Relaxed point defects in NdHfSbO6 (P312)

Each is one defect in a periodic cell, named by the atoms that it adds and removes. Nearby atoms may have rearranged, and its site needn't be the most stable one. Unless it was free, the lattice is the bulk crystal's, which may come from another functional.

Sb in place of one O atom (Hf8Nd8O47Sb9, charge +1), loosely relaxed in r2SCAN:
72
Lattice="0 0 10.0871 5.3777 9.3145 0 -5.3777 9.3145 0" pbc="T T T"
Nd -2.579 4.707 0.029
Nd 0.337 9.14 0.067
Sb -3.301 9.026 0.436
O -0.737 10.91 1.327
O -0.925 1.743 1.423
O 2.289 9.369 1.396
O 1.914 12.276 1.43
O -0.716 14.021 1.428
O -0.614 4.773 1.46
O 1.739 6.489 1.498
O -3.454 12.495 1.453
O -0.941 16.832 1.498
O -0.803 7.559 1.594
O 1.741 15.506 1.572
Sb -2.569 10.856 2.373
Hf 0.1 12.402 2.395
Hf 0.163 3.149 2.478
Sb 0.137 6.213 2.642
Sb 2.83 10.929 2.573
Sb 0.024 15.482 2.57
Hf -2.557 7.556 2.767
Hf 2.77 7.776 2.778
O -1.61 2.964 3.646
O -2.032 9.283 3.646
O -4.231 11.034 3.572
O 1.153 11.003 3.601
O -1.573 12.052 3.596
O 0.926 16.963 3.595
O 0.876 4.72 3.671
O 0.983 7.676 3.746
O 3.557 9.435 3.672
O 0.716 13.985 3.665
O -1.626 15.577 3.707
O -1.543 6.198 3.772
Nd -5.251 9.481 5.041
Nd -0.142 9.552 5.021
Nd -2.592 13.724 5.035
Nd 2.634 13.802 5.057
O 1.831 9.366 6.302
O 1.575 2.874 6.445
O 1.635 6.149 6.403
O 4.172 11.001 6.424
O 1.659 15.628 6.437
O -0.899 16.984 6.4
O -0.867 4.702 6.498
O -0.894 7.658 6.476
O -3.327 9.39 6.491
O 1.52 12.241 6.454
O -1.178 11.106 6.558
O -0.795 14.08 6.551
Hf 2.616 7.71 7.252
Sb -0.03 6.166 7.521
Hf -2.695 7.713 7.453
Sb 2.48 10.862 7.456
Hf -0.16 3.074 7.605
Sb -2.835 10.932 7.631
Sb -0.018 15.595 7.563
Hf -0.132 12.493 7.752
O 2.985 9.31 8.531
O 0.835 1.607 8.62
O 3.708 6.532 8.637
O 0.984 7.469 8.587
O 0.871 10.955 8.649
O 0.93 16.973 8.61
O 0.605 4.666 8.681
O -1.667 6.39 8.66
O 3.451 12.149 8.66
O -1.945 12.332 8.727
O 0.701 14.103 8.715
O -2.103 9.415 8.884
Nd 2.626 4.892 10.085
Nd 4.573 9.243 10.054

Sb in place of one O atom (Hf8Nd8O47Sb9, charge +3), loosely relaxed in r2SCAN:
72
Lattice="0 0 10.0871 5.3777 9.3145 0 -5.3777 9.3145 0" pbc="T T T"
Nd 0.286 8.963 0.024
Sb -2.756 10.803 0.197
O -0.892 10.998 1.037
O -3.574 12.418 1.17
O 2.135 9.406 1.337
O 1.834 12.327 1.319
O -0.852 1.632 1.387
O -0.664 4.81 1.438
O 1.501 6.681 1.356
O 4.337 7.513 1.413
O -0.82 14.051 1.402
O 1.671 15.715 1.521
O -1.078 7.67 1.635
Hf 0.002 12.394 2.297
Hf 0.124 3.158 2.43
Sb 2.78 10.956 2.393
Sb -0.042 15.518 2.521
Sb 0.016 6.251 2.611
Hf 2.677 7.839 2.652
Hf -2.651 7.538 2.924
Sb -2.707 10.589 3.11
O -1.666 2.989 3.489
O 0.934 4.764 3.507
O 1.092 11.045 3.464
O 3.377 9.47 3.609
O 0.682 13.997 3.56
O -1.691 15.665 3.639
O 0.804 17.029 3.581
O 0.898 7.664 3.693
O -1.571 12.057 3.681
O -1.645 6.111 3.774
O 0.965 1.864 3.87
O -1.961 9.078 4.139
Nd -2.559 13.904 5.026
Nd 5.18 9.365 5.096
Nd 0.189 9.527 5.095
Nd 2.581 13.672 5.073
O 1.659 2.965 6.409
O -0.801 4.699 6.445
O 1.721 6.213 6.395
O -3.507 9.301 6.352
O 2.077 9.327 6.416
O -1.111 11.119 6.428
O 4.207 11.071 6.45
O -0.832 16.833 6.424
O -0.792 7.668 6.465
O 1.545 12.108 6.523
O 1.744 15.54 6.457
O -0.759 13.971 6.619
Sb -2.81 10.828 7.309
Hf -2.618 7.739 7.446
Hf 2.751 7.675 7.391
Sb 0.031 6.176 7.464
Hf -0.094 3.12 7.582
Sb 2.614 10.847 7.617
Sb 0.102 15.48 7.576
Hf -0.088 12.364 7.779
O -1.962 9.442 8.533
O -4.415 10.885 8.545
O 0.685 4.688 8.634
O -1.562 6.424 8.645
O 1.118 7.381 8.635
O -4.324 7.551 8.648
O 3.318 9.306 8.631
O 0.94 10.819 8.683
O 3.537 12.238 8.693
O 0.745 13.978 8.73
O -1.52 15.79 8.694
O -1.998 12.098 8.817
Nd 5.073 9.065 9.963
Nd -2.624 4.823 10.083
Nd 2.544 5.135 10.08

Sb in place of one O atom (Hf8Nd8O47Sb9, charge +5), loosely relaxed in r2SCAN:
72
Lattice="0 0 10.0871 5.3777 9.3145 0 -5.3777 9.3145 0" pbc="T T T"
Nd 0.429 9.075 0.004
Sb -2.864 10.587 0.054
O -0.745 4.724 1.398
O 1.615 6.452 1.406
O 2.231 9.261 1.393
O 4.483 10.861 1.431
O -1.15 10.972 1.427
O -3.474 12.199 1.397
O 1.856 12.166 1.389
O -0.69 13.969 1.44
O 1.651 15.712 1.429
O -1.073 16.679 1.436
O -0.969 7.627 1.468
Hf -0.03 3.118 2.438
Sb 0 6.196 2.504
Sb 2.781 10.8 2.514
Hf 0.163 12.425 2.477
Sb 0.012 15.48 2.557
Hf -2.645 7.606 2.661
Hf 2.699 7.694 2.728
Sb -2.573 11.078 2.899
O 0.789 4.691 3.522
O 1.061 10.872 3.522
O 0.872 16.993 3.543
O -2.061 9.364 3.571
O 3.691 12.191 3.599
O 0.856 14.001 3.579
O -1.663 6.261 3.672
O 0.887 7.553 3.665
O 3.43 9.333 3.686
O -4.313 11.08 3.673
O -1.619 15.56 3.704
O -1.512 12.323 3.82
Nd 2.623 4.695 5.1
Nd 0.017 9.295 5.051
Nd 5.329 9.353 5.061
Nd 2.72 13.848 5.102
O -3.337 9.249 6.321
O 1.626 2.852 6.401
O 1.622 6.314 6.427
O 1.884 9.44 6.423
O -1.042 11.079 6.425
O -0.919 16.933 6.437
O -0.719 4.641 6.51
O -0.894 7.576 6.512
O 1.648 15.559 6.502
O 4.27 10.949 6.566
O 1.617 12.311 6.565
O -0.946 14.054 6.686
Sb -2.732 10.8 7.278
Hf 2.639 7.789 7.363
Hf -2.68 7.659 7.546
Sb 0.003 6.146 7.582
Sb 2.57 10.915 7.595
Sb -0.017 15.564 7.587
Hf -0.069 3.081 7.66
Hf -0.078 12.447 7.691
O -1.974 9.421 8.646
O 0.793 4.655 8.672
O -1.645 6.29 8.677
O 3.775 6.662 8.739
O 1.019 7.442 8.662
O 3.05 9.351 8.697
O -4.312 10.829 8.671
O 0.914 10.997 8.727
O 3.56 12.224 8.721
O 0.955 16.95 8.655
O 0.581 14.067 8.769
O -1.986 11.996 8.889
Nd 4.806 8.948 10.002
Nd 2.773 5.067 10.081
Nd 2.629 14.014 10.083

Sb in place of one O atom (Hf8Nd8O47Sb9, charge +7), loosely relaxed in r2SCAN:
72
Lattice="0 0 10.0871 5.3777 9.3145 0 -5.3777 9.3145 0" pbc="T T T"
Nd 0.347 8.861 0.001
O 1.465 6.611 1.35
O 4.163 7.383 1.342
O -1.261 10.75 1.329
O -3.648 11.599 1.337
O -0.71 4.645 1.416
O 2.044 9.32 1.406
O 4.401 10.817 1.447
O 1.83 12.287 1.387
O -0.832 14 1.413
O 1.586 15.708 1.424
O -1.1 7.511 1.507
Hf -0.088 3.036 2.486
Sb -0.021 6.129 2.539
Sb 2.681 10.843 2.458
Hf 0.141 12.554 2.463
Sb -0.088 15.547 2.49
Hf 2.592 7.759 2.703
Hf -2.673 7.453 2.775
Sb -2.608 10.906 2.964
O 0.921 4.622 3.415
O 0.778 17.087 3.436
O 0.976 10.973 3.488
O -2.026 9.24 3.608
O 3.664 12.158 3.616
O 0.77 14.082 3.572
O -1.655 6.098 3.73
O 0.829 7.508 3.7
O 3.266 9.381 3.691
O -1.575 12.275 3.687
O -1.673 15.653 3.664
O -4.319 11.059 3.756
Nd 0.148 9.343 5.049
Nd 5.193 9.378 5.011
Nd 2.67 13.774 5.119
Nd -2.65 14.037 5.051
O -3.353 9.237 6.289
O 1.586 2.934 6.35
O 1.69 6.3 6.394
O 1.989 9.426 6.431
O -1.044 11.136 6.402
O -0.827 16.913 6.37
O -0.761 4.691 6.532
O -3.573 6.298 6.471
O -0.753 7.715 6.598
O 1.679 12.226 6.559
O -0.772 14.081 6.587
O 4.329 10.921 6.659
Sb -2.777 10.839 7.08
Hf 2.748 7.78 7.311
Hf -2.598 7.695 7.533
Sb 0.118 15.587 7.522
Sb 0.081 6.17 7.554
Hf -0.096 3.147 7.657
Sb 2.598 10.883 7.679
Hf 0.017 12.492 7.686
O -4.313 7.674 8.629
O 0.8 4.665 8.677
O -1.51 6.436 8.722
O 1.244 7.304 8.698
O 3.128 9.311 8.716
O 0.885 10.931 8.719
O -4.102 10.956 8.722
O 0.751 14.104 8.69
O -1.427 16.043 8.682
O -1.935 9.611 8.762
O 3.576 12.236 8.761
O -1.839 12.428 8.854
Sb -2.521 11.049 9.949
Nd 2.73 5.386 9.985
Nd 4.901 8.955 9.976
Nd -2.658 4.781 10.081

Sb in place of one O atom (Hf8Nd8O47Sb9, charge -1), loosely relaxed in r2SCAN:
72
Lattice="0 0 10.0871 5.3777 9.3145 0 -5.3777 9.3145 0" pbc="T T T"
Nd 2.749 4.875 0.041
Nd -2.67 4.828 0.057
Sb -3.162 9.159 0.575
O -0.706 4.689 1.448
O 2.14 9.289 1.401
O 4.463 10.894 1.389
O -0.681 10.978 1.409
O 1.663 6.358 1.52
O 1.953 12.296 1.454
O -3.453 12.527 1.454
O -0.681 13.992 1.503
O -1.046 16.682 1.537
O -0.914 7.467 1.611
O 1.677 15.479 1.688
Hf 0.13 3.074 2.395
Sb -2.546 10.881 2.434
Sb 2.81 10.824 2.494
Hf 0.167 12.402 2.485
Sb 0.031 6.144 2.648
Sb -0.02 15.458 2.704
Hf 2.654 7.713 2.751
Hf -2.675 7.627 2.858
O -1.594 2.824 3.617
O 3.498 9.342 3.649
O 1.182 10.964 3.633
O -4.211 11.102 3.617
O -1.576 12.114 3.603
O 0.773 4.649 3.673
O -1.981 9.308 3.732
O 0.834 16.955 3.72
O -1.628 6.15 3.763
O 0.899 7.62 3.752
O 0.717 13.976 3.793
O -1.71 15.535 3.76
Nd 0.025 0.29 5.039
Nd -0.117 9.532 5.083
Nd -2.647 13.678 5.058
Nd 2.759 13.74 5.067
O -0.862 7.522 6.35
O -1.237 11.363 6.321
O 1.525 2.871 6.429
O 1.719 6.193 6.439
O -3.414 9.371 6.376
O 1.853 9.421 6.371
O 4.134 11.129 6.443
O 1.712 15.594 6.423
O -0.874 17.054 6.41
O -0.77 4.688 6.516
O 1.526 12.279 6.462
O -0.845 14.165 6.558
Hf 2.654 7.783 7.311
Hf -2.609 7.772 7.408
Sb 0.036 6.175 7.521
Sb -2.789 10.897 7.517
Sb 2.486 10.945 7.536
Sb 0.037 15.638 7.509
Hf -0.124 3.084 7.708
Hf -0.163 12.527 7.679
O -1.614 9.449 8.178
O 0.883 1.556 8.535
O 3.134 9.419 8.533
O 0.999 7.537 8.582
O -4.358 7.634 8.594
O 0.846 11.011 8.647
O 0.706 4.697 8.7
O -1.603 6.425 8.653
O 3.801 6.665 8.694
O -1.947 12.314 8.679
O 3.434 12.292 8.688
O 0.645 14.124 8.703
Nd 4.704 8.932 10.024
Nd -0.045 9.163 10.082

Sb in place of one O atom (Hf8Nd8O47Sb9, charge +2, atomic moments summing to 0.6 μB), loosely relaxed in r2SCAN:
72
Lattice="0 0 10.0871 5.3777 9.3145 0 -5.3777 9.3145 0" pbc="T T T"
Nd 2.46 4.86 0.013
Sb -3.238 8.172 0.108
Nd 0.355 9.084 0.096
O -0.765 10.866 1.286
O -0.815 14.104 1.339
O -0.954 1.997 1.449
O -3.649 6.432 1.424
O 1.584 6.712 1.397
O 2.296 9.539 1.358
O 1.869 12.397 1.383
O -0.93 17.012 1.42
O -0.567 4.877 1.51
O -3.53 12.379 1.455
O -1.051 7.696 1.673
Hf -0.009 12.444 2.263
Sb -2.652 10.755 2.405
Sb -0.032 15.574 2.449
Sb 2.792 11.078 2.556
Hf 0.191 3.244 2.656
Sb 0.077 6.335 2.667
Hf 2.747 7.898 2.672
Hf -2.578 7.649 3.094
O -1.612 12.047 3.537
O 0.685 14.082 3.508
O 3.466 9.546 3.648
O 1.134 11.222 3.592
O -1.676 15.671 3.591
O 0.853 16.976 3.601
O -1.641 3.065 3.685
O 0.969 4.875 3.654
O 0.943 7.812 3.681
O -4.307 11.094 3.71
O -1.592 6.154 3.848
O -1.99 9.201 4.057
Nd 0.018 0.11 5.043
Nd 0.032 9.708 5.045
Nd -2.503 13.747 5.035
Nd 2.431 13.716 5.071
O 1.662 15.663 6.347
O -0.79 7.628 6.384
O 1.92 9.223 6.381
O 1.655 2.943 6.547
O -0.95 4.641 6.508
O 1.647 6.036 6.461
O -3.477 9.459 6.502
O 4.197 10.921 6.463
O 1.541 12.048 6.485
O -0.62 13.965 6.497
O -0.875 16.872 6.453
O -1.151 11.087 6.604
Hf -2.601 7.787 7.178
Hf 2.66 7.563 7.369
Hf -0.133 3.032 7.528
Sb -0.064 6.124 7.499
Sb 2.531 10.717 7.526
Sb 0.061 15.495 7.556
Sb -2.797 10.91 7.688
Hf -0.084 12.418 7.825
O -1.744 6.456 8.574
O 0.991 7.349 8.63
O -4.365 7.642 8.575
O 3.089 9.172 8.626
O -1.609 15.594 8.62
O 0.888 1.619 8.72
O -2.056 9.303 8.697
O 0.921 10.858 8.7
O 3.558 11.94 8.747
O 0.884 14.049 8.666
O 0.382 4.62 8.759
O -1.904 12.331 8.778
Nd -2.343 4.573 10.051
Nd 4.718 9.617 10.074

Sb in place of one O atom (Hf8Nd8O47Sb9, charge +4, atomic moments summing to 0.8 μB), loosely relaxed in r2SCAN:
72
Lattice="0 0 10.0871 5.3777 9.3145 0 -5.3777 9.3145 0" pbc="T T T"
Nd 0.325 8.944 0.04
Sb -2.738 10.86 0.128
O -0.923 10.98 1.065
O -3.569 12.408 1.135
O 1.847 12.314 1.328
O -0.858 1.625 1.383
O -0.675 4.811 1.427
O 1.487 6.703 1.362
O 4.294 7.47 1.409
O 2.157 9.394 1.355
O -0.823 14.032 1.397
O 1.647 15.696 1.498
O -1.085 7.656 1.612
Hf 0.033 12.402 2.3
Hf 0.096 3.165 2.4
Sb 2.787 10.943 2.414
Sb -0.059 15.501 2.518
Sb 0.006 6.249 2.606
Hf 2.67 7.832 2.687
Hf -2.668 7.5 2.876
Sb -2.687 10.645 3.003
O -1.653 2.98 3.503
O 0.934 4.751 3.482
O 1.089 11.029 3.469
O 3.393 9.461 3.627
O 0.687 13.99 3.556
O -1.698 15.645 3.649
O 0.794 17.02 3.554
O 0.882 7.653 3.703
O -1.577 12.066 3.657
O 0.993 1.832 3.783
O -1.648 6.116 3.776
O -1.999 9.125 3.996
Nd -2.58 13.907 5.025
Nd 5.224 9.362 5.08
Nd 0.164 9.502 5.086
Nd 2.587 13.693 5.071
O 1.631 2.933 6.408
O 1.698 6.216 6.38
O -3.458 9.3 6.379
O 2.055 9.342 6.405
O -1.091 11.104 6.438
O -0.832 16.844 6.408
O -0.809 4.689 6.482
O -0.81 7.696 6.506
O 4.26 11.016 6.511
O 1.581 12.125 6.526
O 1.756 15.561 6.478
O -0.756 13.976 6.604
Sb -2.787 10.844 7.306
Hf 2.74 7.682 7.357
Sb 0.029 6.182 7.481
Hf -2.635 7.726 7.499
Hf -0.096 3.128 7.614
Sb 2.617 10.839 7.621
Sb 0.092 15.491 7.566
Hf -0.05 12.382 7.762
O 0.701 4.693 8.644
O 1.134 7.372 8.639
O 3.28 9.287 8.635
O -1.555 6.429 8.674
O -4.35 7.568 8.659
O -2.006 9.486 8.664
O 0.94 10.828 8.687
O -4.327 10.911 8.665
O 3.543 12.222 8.709
O 0.745 13.997 8.724
O -1.524 15.813 8.677
O -1.967 12.126 8.807
Nd 5.002 9.026 9.989
Nd -2.632 4.806 10.082
Nd 2.558 5.194 10.082

Sb in place of one O atom (Hf8Nd8O47Sb9, charge +6, atomic moments summing to 0.7 μB), loosely relaxed in r2SCAN:
72
Lattice="0 0 10.0871 5.3777 9.3145 0 -5.3777 9.3145 0" pbc="T T T"
Nd 0.424 9.003 0.009
Sb -2.747 10.791 -0.001
O -0.744 4.709 1.411
O 1.566 6.515 1.394
O 2.205 9.267 1.392
O -1.218 10.867 1.39
O 4.465 10.852 1.437
O -3.499 12.093 1.384
O 1.841 12.185 1.386
O -0.738 13.957 1.425
O 1.633 15.701 1.429
O -1.123 16.662 1.4
O -1.007 7.602 1.495
Hf -0.073 3.102 2.463
Sb -0.009 6.181 2.522
Sb 2.751 10.804 2.499
Hf 0.159 12.459 2.478
Sb -0.02 15.483 2.53
Hf -2.652 7.542 2.706
Hf 2.674 7.71 2.734
Sb -2.595 11.024 2.946
O 0.837 4.667 3.486
O 1.019 10.87 3.49
O 0.837 16.999 3.515
O -2.075 9.319 3.592
O 3.663 12.185 3.607
O 0.832 14.007 3.57
O -1.656 6.207 3.709
O 0.878 7.531 3.688
O 3.394 9.346 3.692
O -4.336 11.064 3.687
O -1.634 15.57 3.688
O -1.524 12.299 3.789
Nd 2.652 4.706 5.093
Nd 0.044 9.297 5.056
Nd 5.299 9.342 5.057
Nd 2.698 13.83 5.118
O -3.335 9.246 6.333
O 1.603 2.866 6.383
O 1.629 6.304 6.421
O 1.904 9.429 6.427
O -1.036 11.091 6.412
O -0.901 16.918 6.416
O -0.74 4.651 6.522
O 1.695 15.582 6.503
O -0.855 7.624 6.569
O 4.286 10.922 6.603
O 1.638 12.282 6.563
O -0.895 14.061 6.656
Sb -2.736 10.822 7.213
Hf 2.664 7.78 7.342
Sb 0.018 6.143 7.586
Hf -2.664 7.667 7.566
Sb 2.571 10.897 7.621
Sb 0.02 15.569 7.569
Hf -0.087 3.096 7.657
Hf -0.047 12.46 7.686
O 0.792 4.644 8.678
O -1.613 6.324 8.704
O 3.823 6.682 8.721
O 1.097 7.372 8.692
O -4.403 7.648 8.655
O 3.054 9.327 8.707
O -1.972 9.494 8.714
O -4.254 10.864 8.711
O 0.895 10.97 8.726
O 3.562 12.215 8.735
O 0.625 14.075 8.747
O -1.957 12.111 8.845
Nd 4.819 8.953 9.998
Nd 2.747 5.193 10.054
Nd 2.651 14.021 10.084

Sb in place of one Nd atom (Hf8Nd7O48Sb9, charge +2), loosely relaxed in r2SCAN:
72
Lattice="0 0 10.0871 5.3777 9.3145 0 -5.3777 9.3145 0" pbc="T T T"
O -3.677 9.338 1.257
O 4.476 10.764 1.258
O -0.833 17.114 1.255
O -0.754 4.698 1.384
O 1.655 6.303 1.382
O -0.937 7.583 1.386
O 1.946 9.341 1.355
O -1.088 10.99 1.379
O -3.644 12.241 1.352
O 1.756 12.183 1.385
O -0.693 14.045 1.384
O 1.664 15.633 1.359
Hf -0.011 3.091 2.43
Hf -2.697 7.742 2.44
Hf 2.674 7.747 2.432
Sb -0.01 6.192 2.481
Sb 2.667 10.796 2.46
Sb -2.745 10.888 2.454
Hf -0.012 12.402 2.512
Sb 0.045 15.527 2.466
O -2.021 9.373 3.484
O 3.623 12.175 3.491
O -1.633 15.661 3.486
O 0.711 4.673 3.565
O -1.687 6.329 3.571
O 0.947 7.576 3.569
O 3.399 9.335 3.575
O 1.008 10.936 3.579
O -4.374 10.982 3.574
O -1.791 12.251 3.576
O 0.747 14.017 3.582
O 0.941 16.892 3.582
Nd 2.671 4.637 5.036
Nd -0.013 9.291 5.035
Nd 5.362 9.305 5.037
Nd 2.685 13.954 5.04
O -0.726 4.672 6.504
O 1.666 6.329 6.501
O -0.966 7.578 6.502
O -3.419 9.335 6.491
O -1.031 10.941 6.489
O 4.352 10.984 6.498
O 1.771 12.254 6.496
O -0.768 14.02 6.489
O -0.96 16.894 6.494
O 2.002 9.372 6.582
O -3.644 12.177 6.581
O 1.612 15.658 6.585
Hf -0.012 3.088 7.643
Sb -0.01 6.193 7.591
Hf -2.697 7.746 7.634
Hf 2.675 7.742 7.631
Sb -2.688 10.795 7.608
Sb 2.722 10.887 7.615
Hf -0.01 12.405 7.557
Sb -0.064 15.528 7.611
O 0.731 4.697 8.688
O -1.677 6.3 8.687
O 0.917 7.582 8.687
O -1.97 9.339 8.714
O 1.063 10.985 8.688
O -1.776 12.178 8.686
O 3.622 12.239 8.72
O 0.671 14.043 8.69
O -1.687 15.629 8.712
O 3.649 9.337 8.814
O -4.502 10.759 8.816
O 0.812 17.105 8.814
Nd -0.013 9.328 10.077
Sb 5.363 9.296 10.078
Nd -2.669 13.94 10.078
Nd 2.645 13.942 10.077

Sb in place of one Hf atom (Hf7Nd8O48Sb9, charge +1), relaxed in r2SCAN:
72
Lattice="0 0 10.0871 5.3777 9.3145 0 -5.3777 9.3145 0" pbc="T T T"
O -0.965 1.72 1.445
O 1.679 2.959 1.446
O -0.715 4.629 1.446
O 1.654 6.306 1.431
O -0.933 7.553 1.415
O -3.426 9.382 1.431
O 1.991 9.383 1.411
O -1.058 11.005 1.414
O 1.776 12.249 1.431
O -0.721 14.026 1.418
O 1.658 15.648 1.42
O -0.935 16.897 1.419
Sb 0 3.102 2.52
Sb 0 6.195 2.521
Hf -2.694 7.757 2.523
Hf 2.693 7.757 2.519
Sb -2.699 10.872 2.522
Sb 2.698 10.871 2.519
Hf -0.001 12.425 2.521
Sb 0 15.523 2.52
O 0.962 1.718 3.595
O -1.678 2.956 3.595
O 0.714 4.628 3.595
O -1.655 6.306 3.611
O 0.936 7.549 3.63
O -1.992 9.383 3.628
O 3.427 9.382 3.609
O 1.056 11 3.626
O -1.775 12.247 3.612
O 0.722 14.025 3.622
O -1.658 15.646 3.622
O 0.936 16.896 3.623
Nd 0 9.313 5.052
Nd -2.654 13.977 5.074
Nd 2.665 13.998 5.074
Nd -0.018 18.592 5.074
O -0.73 4.713 6.462
O 1.66 6.323 6.466
O -0.928 7.588 6.463
O -3.42 9.371 6.463
O 1.963 9.372 6.462
O -1.032 10.98 6.462
O 4.349 10.98 6.464
O -3.617 12.249 6.465
O 1.761 12.247 6.466
O -0.716 14.025 6.463
O 1.655 15.65 6.464
O -0.938 16.894 6.466
Hf -0.001 3.104 7.564
Sb -0.001 6.204 7.564
Hf -2.679 7.767 7.562
Hf 2.676 7.767 7.567
Sb -2.693 10.868 7.563
Sb 2.692 10.868 7.565
Hf -0.001 12.404 7.564
Sb -0.001 15.522 7.564
O 0.73 4.713 8.665
O -1.662 6.319 8.661
O 0.928 7.585 8.668
O -1.963 9.371 8.664
O 3.421 9.371 8.664
O -4.351 10.977 8.663
O 1.03 10.977 8.665
O -1.76 12.243 8.665
O 3.618 12.245 8.667
O 0.715 14.024 8.664
O -1.657 15.646 8.663
O 0.939 16.89 8.665
Nd -0.006 9.314 10.076
Nd -2.667 13.997 10.054
Nd 2.649 13.977 10.054
Nd 0.016 18.593 10.054
